Relaxed structures: KAlS2

One point defect at a time was put into KAlS2: S vacancy; K vacancy. The perfect cell has 32 atoms. Its lattice was held, and the atoms relaxed.

KAlS2 (C2/c), relaxed in PBEsol (Quantum ESPRESSO):
{"group": "C2/c", "cell": {"a": 7.768, "b": 10.598, "c": 5.795, "beta": 119.27}, "sites": [["Al", "4e", 0, 0.4927, 0.75], ["K", "4e", 0, 0.1365, 0.25], ["S", "8f", 0.1882, 0.3894, 0.1333]]}

A neutral S vacancy in KAlS2 (C2/c), 32-atom cell, relaxed in r2SCAN (VASP):
31
Lattice="6.6914 -5.425 -5.0478 -6.6914 -5.425 5.0478 -2.1604 0 -10.152" pbc="T T T"
K 2.427 -6.967 -11.45
S -1.091 -6.564 -9.446
K -2.682 -9.363 -8.99
Al 4.931 -5.31 -8.91
K 0.984 -3.954 -8.893
Al -2.893 -5.382 -8.764
S 3.116 -6.521 -8.301
S -0.69 -1.25 -8.303
S -4.655 -6.659 -8.178
S -2.526 -4.36 -6.789
K -0.204 -6.95 -6.407
Al 3.491 -5.437 -6.354
Al -4.39 -5.549 -6.201
S -2.053 -9.638 -5.81
S -6.205 -4.16 -5.81
S 1.699 -4.214 -5.738
S 3.842 -6.549 -4.427
S 0.008 -1.165 -4.434
Al -5.606 -5.435 -3.997
Al 2.059 -5.307 -3.794
K -1.872 -3.871 -3.706
S 0.254 -6.528 -3.185
S -5.149 -4.391 -2.007
S -1.426 -9.621 -1.932
S 2.436 -4.241 -1.849
Al -6.988 -5.532 -1.357
K 0.72 -1.485 -1.3
Al 0.651 -5.475 -1.222
K -3.205 -6.933 -1.146
S -1.125 -4.254 -0.543
K -4.549 -3.916 1.225

A neutral S vacancy in KAlS2 (C2/c), 32-atom cell, relaxed in PBEsol (Quantum ESPRESSO):
31
Lattice="6.7122 -5.2989 -5.0622 -6.7122 -5.2989 5.0622 -2.1119 0 -10.1076" pbc="T T T"
S 0.343 -4.115 -11.945
K 2.472 -6.793 -11.419
S -1.036 -6.435 -9.388
K -2.658 -9.164 -8.935
Al 4.972 -5.183 -8.901
K 1.04 -3.88 -8.877
Al -2.85 -5.248 -8.724
S 3.15 -6.4 -8.305
S -0.661 -1.246 -8.292
S -4.62 -6.529 -8.149
S -2.489 -4.233 -6.737
K -0.196 -6.771 -6.373
Al 3.522 -5.32 -6.349
Al -4.359 -5.43 -6.159
S -2.038 -9.396 -5.797
S -6.181 -4.034 -5.78
S 1.719 -4.091 -5.749
S 3.874 -6.422 -4.41
S 0.039 -1.167 -4.4
Al -5.586 -5.302 -3.954
Al 2.081 -5.176 -3.793
K -1.832 -3.796 -3.696
S 0.268 -6.404 -3.196
S -5.135 -4.264 -1.954
S -1.406 -9.371 -1.899
Al -6.981 -5.414 -1.318
K 0.717 -1.432 -1.293
Al 0.662 -5.357 -1.222
K -3.19 -6.752 -1.124
S -1.127 -4.132 -0.562
K -4.562 -3.84 1.255

A neutral K vacancy in KAlS2 (C2/c), 32-atom cell, relaxed in r2SCAN (VASP):
{"group": "C2", "cell": {"a": 16.764, "b": 10.85, "c": 10.379, "beta": 115.02}, "sites": [["Al", "2a", 0, 0.3158, 0], ["Al", "2b", 0, 0.8221, 0.5], ["Al", "4c", 0.123, 0.8116, 0.3701], ["Al", "4c", 0.1289, 0.3016, 0.8837], ["Al", "4c", 0.2457, 0.8177, 0.2396], ["K", "2a", 0, 0.9525, 0], ["K", "4c", 0.107, 0.1895, 0.3837], ["K", "4c", 0.1222, 0.6657, 0.8628], ["K", "4c", 0.2382, 0.4487, 0.2529], ["S", "4c", 0.0004, 0.925, 0.6889], ["S", "4c", 0.0061, 0.4165, 0.8161], ["S", "4c", 0.1206, 0.7074, 0.1805], ["S", "4c", 0.124, 0.2013, 0.0709], ["S", "4c", 0.124, 0.7114, 0.5593], ["S", "4c", 0.1376, 0.1919, 0.7067], ["S", "4c", 0.2453, 0.925, 0.4248], ["S", "4c", 0.248, 0.9169, 0.0509]]}

A neutral K vacancy in KAlS2 (C2/c), 32-atom cell, relaxed in PBEsol (Quantum ESPRESSO):
{"group": "C2", "cell": {"a": 16.814, "b": 10.598, "c": 10.326, "beta": 115.22}, "sites": [["Al", "2a", 0, 0.3167, 0], ["Al", "2b", 0, 0.8222, 0.5], ["Al", "4c", 0.1229, 0.8113, 0.3698], ["Al", "4c", 0.1292, 0.3006, 0.8846], ["Al", "4c", 0.2454, 0.818, 0.2388], ["K", "2a", 0, 0.9506, 0], ["K", "4c", 0.1069, 0.1923, 0.3852], ["K", "4c", 0.1233, 0.6679, 0.8635], ["K", "4c", 0.2383, 0.4463, 0.2532], ["S", "4c", 0.0008, 0.9275, 0.6911], ["S", "4c", 0.0064, 0.4191, 0.8144], ["S", "4c", 0.12, 0.7047, 0.1781], ["S", "4c", 0.1242, 0.1988, 0.0738], ["S", "4c", 0.1243, 0.7088, 0.5609], ["S", "4c", 0.1381, 0.1882, 0.7062], ["S", "4c", 0.2454, 0.9279, 0.4261], ["S", "4c", 0.2475, 0.9193, 0.0482]]}
